Relaxed point defects in Ga4SnO8 (C2/m)

Each is one defect in a periodic cell, named by the atoms that it adds and removes. Nearby atoms may have rearranged, and its site needn't be the most stable one. Unless it was free, the lattice is the bulk crystal's, which may come from another functional.

One interstitial Fe atom (FeGa20O40Sn5, charge +2, atomic moments summing to 3.9 μB), loosely relaxed in r2SCAN:
66
Lattice="-5.3541 0 7.9573 -6.0663 7.7319 -0.0532 -6.0663 -7.7319 -0.0532" pbc="T T T"
Sn -12.095 0.002 -0.099
Sn -6.03 1.549 -0.046
Fe -9.508 -3.091 0.307
O -7.45 -3.092 0.542
O -7.274 -6.199 0.576
O -7.275 0.018 0.576
O -7.31 3.058 0.613
O -7.309 6.226 0.611
O -5.066 4.641 1.63
O -11.256 -0.013 1.727
O -5.292 -4.61 1.791
O -5.293 -1.567 1.79
O -5.191 1.562 1.779
Ga -8.068 -6.192 2.247
Ga -8.069 0.01 2.247
O -9.022 -4.601 2.313
O -9.023 -1.581 2.313
Ga -8.089 3.077 2.3
Ga -8.089 6.205 2.298
Ga -7.956 -3.091 2.399
O -2.986 0.009 2.518
O -9.054 1.542 2.466
O -9.028 4.641 2.465
Ga -10.956 1.549 2.832
Ga -4.846 -3.088 2.896
Ga -10.923 -1.531 2.866
Ga -4.886 0.002 2.887
Ga -4.857 3.08 2.918
O -12.819 -1.579 3.551
O -6.779 0.012 3.621
O -12.846 1.54 3.568
O -6.752 3.128 3.606
O -6.712 -3.09 3.682
O -10.705 -3.092 4.176
O -10.724 -0.005 4.221
O -10.721 3.1 4.216
O -4.652 -1.549 4.27
O -4.66 1.556 4.273
Ga -12.614 -3.092 4.945
Ga -12.629 3.07 4.95
Ga -6.558 -1.519 5.003
Ga -12.611 0.006 4.963
Ga -6.543 1.543 5.019
O -8.474 -4.636 5.337
O -8.469 -1.543 5.337
O -14.514 -0.002 5.359
O -8.446 1.554 5.413
O -8.441 4.641 5.543
Ga -9.423 -6.188 5.572
Ga -9.429 -3.088 5.579
Ga -9.419 0.007 5.573
Ga -9.437 3.085 5.554
Ga -9.436 6.199 5.554
O -12.344 4.641 6.044
O -12.271 -4.634 6.06
O -12.271 -1.549 6.059
O -6.143 -0.021 6.123
O -12.211 1.569 6.069
O -10.179 -6.188 7.262
O -10.228 -3.091 7.26
O -10.181 0.006 7.26
O -10.156 3.198 7.302
O -10.155 6.084 7.302
Sn -11.415 -4.657 7.885
Sn -11.417 -1.525 7.885
Sn -11.644 4.642 7.874

One interstitial Fe atom (FeGa20O40Sn5, charge +4, atomic moments summing to 4 μB), loosely relaxed in r2SCAN:
66
Lattice="-5.3541 0 7.9573 -6.0663 7.7319 -0.0532 -6.0663 -7.7319 -0.0532" pbc="T T T"
Sn -12.088 0.013 -0.074
Sn -6.024 1.544 -0.045
Fe -9.603 -3.08 0.304
O -7.546 -3.086 0.513
O -7.288 -6.195 0.561
O -7.264 0.016 0.586
O -7.31 3.033 0.615
O -7.326 6.25 0.597
O -5.09 4.644 1.63
O -11.265 -0.011 1.737
O -5.307 -4.594 1.794
O -5.296 -1.576 1.791
O -5.198 1.559 1.792
Ga -8.085 -6.173 2.228
O -9.061 -4.559 2.212
O -9.053 -1.624 2.21
Ga -8.096 -0.004 2.241
Ga -8.098 3.063 2.308
Ga -8.093 6.22 2.299
Ga -7.942 -3.094 2.412
O -2.997 0.024 2.518
O -9.061 1.53 2.473
O -9.016 4.643 2.453
Ga -10.961 1.559 2.828
Ga -4.817 -3.101 2.92
Ga -10.934 -1.513 2.892
Ga -4.884 -0.009 2.909
Ga -4.865 3.082 2.953
O -12.827 -1.57 3.554
O -6.787 -0.008 3.615
O -12.862 1.558 3.56
O -6.754 3.119 3.606
O -6.698 -3.087 3.687
O -10.707 -3.085 4.176
O -10.722 -0.015 4.225
O -10.703 3.089 4.221
O -4.628 -1.546 4.272
O -4.648 1.566 4.276
Ga -12.632 -3.092 4.906
Ga -12.614 0.035 4.941
Ga -12.622 3.069 4.94
Ga -6.552 -1.531 5
Ga -6.54 1.514 5.01
O -8.464 -4.629 5.332
O -8.458 -1.55 5.334
O -14.503 0 5.369
O -8.427 1.545 5.422
Ga -9.404 -6.183 5.585
Ga -9.421 -3.089 5.579
Ga -9.41 0.001 5.573
Ga -9.424 3.072 5.557
O -8.425 4.632 5.569
Ga -9.414 6.198 5.557
O -12.266 -4.638 6.047
O -12.273 4.638 6.036
O -12.295 -1.544 6.057
O -6.081 -0.043 6.118
O -12.174 1.586 6.069
O -10.27 -3.088 7.246
O -10.188 -6.176 7.263
O -10.184 -0.003 7.261
O -10.054 3.249 7.368
O -10.05 6.027 7.368
Sn -11.433 -4.663 7.893
Sn -11.433 -1.518 7.882
Sn -11.707 4.643 7.898

One interstitial Fe atom (FeGa20O40Sn5), loosely relaxed in r2SCAN:
66
Lattice="-5.3541 0 7.9573 -6.0663 7.7319 -0.0532 -6.0663 -7.7319 -0.0532" pbc="T T T"
Sn -6.077 -4.644 -0.035
Sn -6.077 -1.519 -0.042
Sn -6.071 7.71 -0.042
O -7.263 -6.207 0.604
O -7.259 -3.075 0.607
O -7.308 0.018 0.62
O -7.598 3.095 0.584
Fe -4.431 3.086 0.613
O -7.301 6.171 0.62
O -11.278 -0.028 1.731
O -5.24 -4.64 1.82
O -5.222 -1.516 1.786
O -5.274 1.677 1.874
O -5.27 4.507 1.873
Ga -8.076 -6.195 2.253
O -9.098 -4.642 2.305
Ga -8.08 -3.088 2.253
Ga -8.109 0.006 2.292
Ga -8.131 3.096 2.329
Ga -8.112 6.18 2.288
O -9.066 -1.56 2.45
O -3.002 0.013 2.496
O -9.085 1.533 2.475
O -9.091 4.655 2.461
Ga -10.964 -1.567 2.847
Ga -4.899 -3.077 2.909
Ga -4.898 0.021 2.898
Ga -10.962 1.53 2.854
Ga -4.921 3.092 3.173
O -12.837 -1.543 3.546
O -12.861 1.554 3.546
O -6.799 -3.103 3.601
O -6.771 0 3.606
O -6.832 3.094 3.696
O -10.79 -0.009 4.236
O -10.744 -3.065 4.292
O -4.726 -1.539 4.288
O -4.674 1.522 4.346
O -10.743 3.091 4.319
Ga -12.668 -0.025 4.937
Ga -12.663 3.094 4.911
Ga -12.665 -3.074 5.002
Ga -6.6 -1.524 4.994
Ga -6.592 1.526 5.058
O -8.489 1.472 5.192
O -8.495 4.719 5.165
O -8.525 -4.636 5.273
O -14.568 -0.019 5.309
O -8.498 -1.531 5.37
Ga -9.41 -6.196 5.633
Ga -9.417 -3.082 5.633
Ga -9.479 0.002 5.577
Ga -9.293 3.096 5.553
Ga -9.484 6.182 5.577
O -12.439 1.546 6.037
O -12.423 4.637 6.038
O -12.229 -4.638 6.063
O -12.335 -1.541 6.097
O -6.262 -0.009 6.152
O -10.28 0.025 7.235
O -10.275 6.156 7.241
O -10.199 -6.194 7.292
O -10.206 -3.085 7.292
O -8.688 3.122 7.28
Sn -11.599 1.606 7.86
Sn -11.592 4.578 7.866

One interstitial Fe atom (FeGa20O40Sn5, charge +1, atomic moments summing to 3.1 μB), loosely relaxed in r2SCAN:
66
Lattice="-5.3541 0 7.9573 -6.0663 7.7319 -0.0532 -6.0663 -7.7319 -0.0532" pbc="T T T"
Sn -12.108 0.002 -0.1
Sn -6.031 1.549 -0.051
Fe -9.472 -3.057 0.225
O -7.286 -6.196 0.575
O -7.412 -3.095 0.554
O -7.278 0.018 0.574
O -7.324 3.056 0.606
O -7.332 6.225 0.604
O -5.063 4.647 1.637
O -11.271 -0.009 1.729
O -5.267 -4.62 1.787
O -5.273 -1.562 1.789
O -5.198 1.561 1.781
Ga -8.062 -6.197 2.255
Ga -8.06 0.021 2.251
Ga -8.091 3.084 2.297
Ga -8.092 6.202 2.298
O -9.021 -4.626 2.369
Ga -8.004 -3.086 2.383
O -9.025 -1.547 2.365
O -2.986 0.007 2.523
O -9.052 1.547 2.472
O -9.034 4.642 2.479
Ga -10.952 1.546 2.834
Ga -4.859 -3.091 2.893
Ga -10.923 -1.533 2.856
Ga -4.883 0.005 2.89
Ga -4.855 3.088 2.902
O -12.819 -1.578 3.551
O -6.769 0.014 3.621
O -12.839 1.536 3.569
O -6.749 3.129 3.601
O -6.728 -3.09 3.662
O -10.705 -3.094 4.183
O -10.726 -0.004 4.224
O -10.728 3.1 4.215
O -4.654 -1.553 4.275
O -4.661 1.554 4.276
Ga -12.609 -3.095 4.942
Ga -12.632 3.071 4.945
Ga -6.56 -1.525 4.997
Ga -12.61 0.003 4.962
Ga -6.541 1.544 5.015
O -8.465 -1.545 5.349
O -8.469 -4.64 5.356
O -14.514 -0.006 5.354
O -8.444 1.554 5.404
O -8.434 4.636 5.547
Ga -9.423 -6.191 5.571
Ga -9.426 -3.09 5.579
Ga -9.417 0.006 5.571
Ga -9.442 3.083 5.551
Ga -9.434 6.193 5.561
O -12.339 4.639 6.039
O -12.268 -4.636 6.06
O -12.264 -1.552 6.056
O -6.155 -0.021 6.119
O -12.22 1.564 6.064
O -10.178 -6.193 7.262
O -10.216 -3.09 7.263
O -10.174 0.003 7.261
O -10.162 3.19 7.293
O -10.164 6.093 7.302
Sn -11.411 -4.66 7.89
Sn -11.417 -1.526 7.889
Sn -11.639 4.64 7.882

One interstitial Fe atom (FeGa20O40Sn5, charge +3, atomic moments summing to 4.8 μB), loosely relaxed in r2SCAN:
66
Lattice="-5.3541 0 7.9573 -6.0663 7.7319 -0.0532 -6.0663 -7.7319 -0.0532" pbc="T T T"
Sn -12.086 0.006 -0.083
Sn -6.037 1.535 -0.032
Fe -9.574 -3.133 0.22
O -7.566 -3.088 0.501
O -7.278 -6.2 0.563
O -7.293 0.018 0.571
O -7.31 3.052 0.615
O -7.311 6.24 0.615
O -5.036 4.638 1.595
O -11.26 -0.015 1.737
O -5.338 -4.598 1.795
O -5.349 -1.579 1.796
O -5.204 1.568 1.787
Ga -8.077 -6.184 2.231
O -9.042 -4.574 2.224
Ga -8.075 0.012 2.248
O -9.034 -1.589 2.284
Ga -8.097 3.075 2.309
Ga -8.098 6.216 2.306
Ga -7.943 -3.081 2.398
O -2.998 0.018 2.506
O -9.063 1.543 2.463
O -9.03 4.645 2.467
Ga -10.962 1.556 2.831
Ga -4.847 -3.087 2.891
Ga -10.918 -1.518 2.887
Ga -4.893 -0.001 2.885
Ga -4.858 3.07 2.936
O -12.822 -1.589 3.553
O -6.783 0.011 3.629
O -12.859 1.546 3.566
O -6.757 3.141 3.61
O -6.719 -3.092 3.692
O -10.696 -3.092 4.159
O -10.721 -0.002 4.224
O -10.707 3.102 4.207
O -4.636 -1.554 4.26
O -4.649 1.559 4.27
Ga -12.629 3.07 4.941
Ga -12.608 -3.093 4.951
Ga -6.554 -1.519 4.997
Ga -12.606 0.014 4.963
Ga -6.531 1.531 5.023
O -8.47 -4.63 5.343
O -8.46 -1.548 5.358
O -14.505 0.001 5.369
O -8.431 1.544 5.427
Ga -9.429 3.066 5.537
Ga -9.429 6.205 5.545
Ga -9.419 -6.186 5.58
Ga -9.435 -3.087 5.583
Ga -9.418 0.002 5.584
O -8.433 4.634 5.669
O -12.261 -1.545 6.048
O -12.276 4.639 6.028
O -12.257 -4.64 6.051
O -6.077 -0.043 6.12
O -12.167 1.59 6.065
O -10.17 -6.188 7.275
O -10.249 -3.086 7.265
O -10.179 0.007 7.273
O -10.085 3.223 7.34
O -10.076 6.037 7.346
Sn -11.42 -4.659 7.877
Sn -11.431 -1.516 7.877
Sn -11.696 4.649 7.885
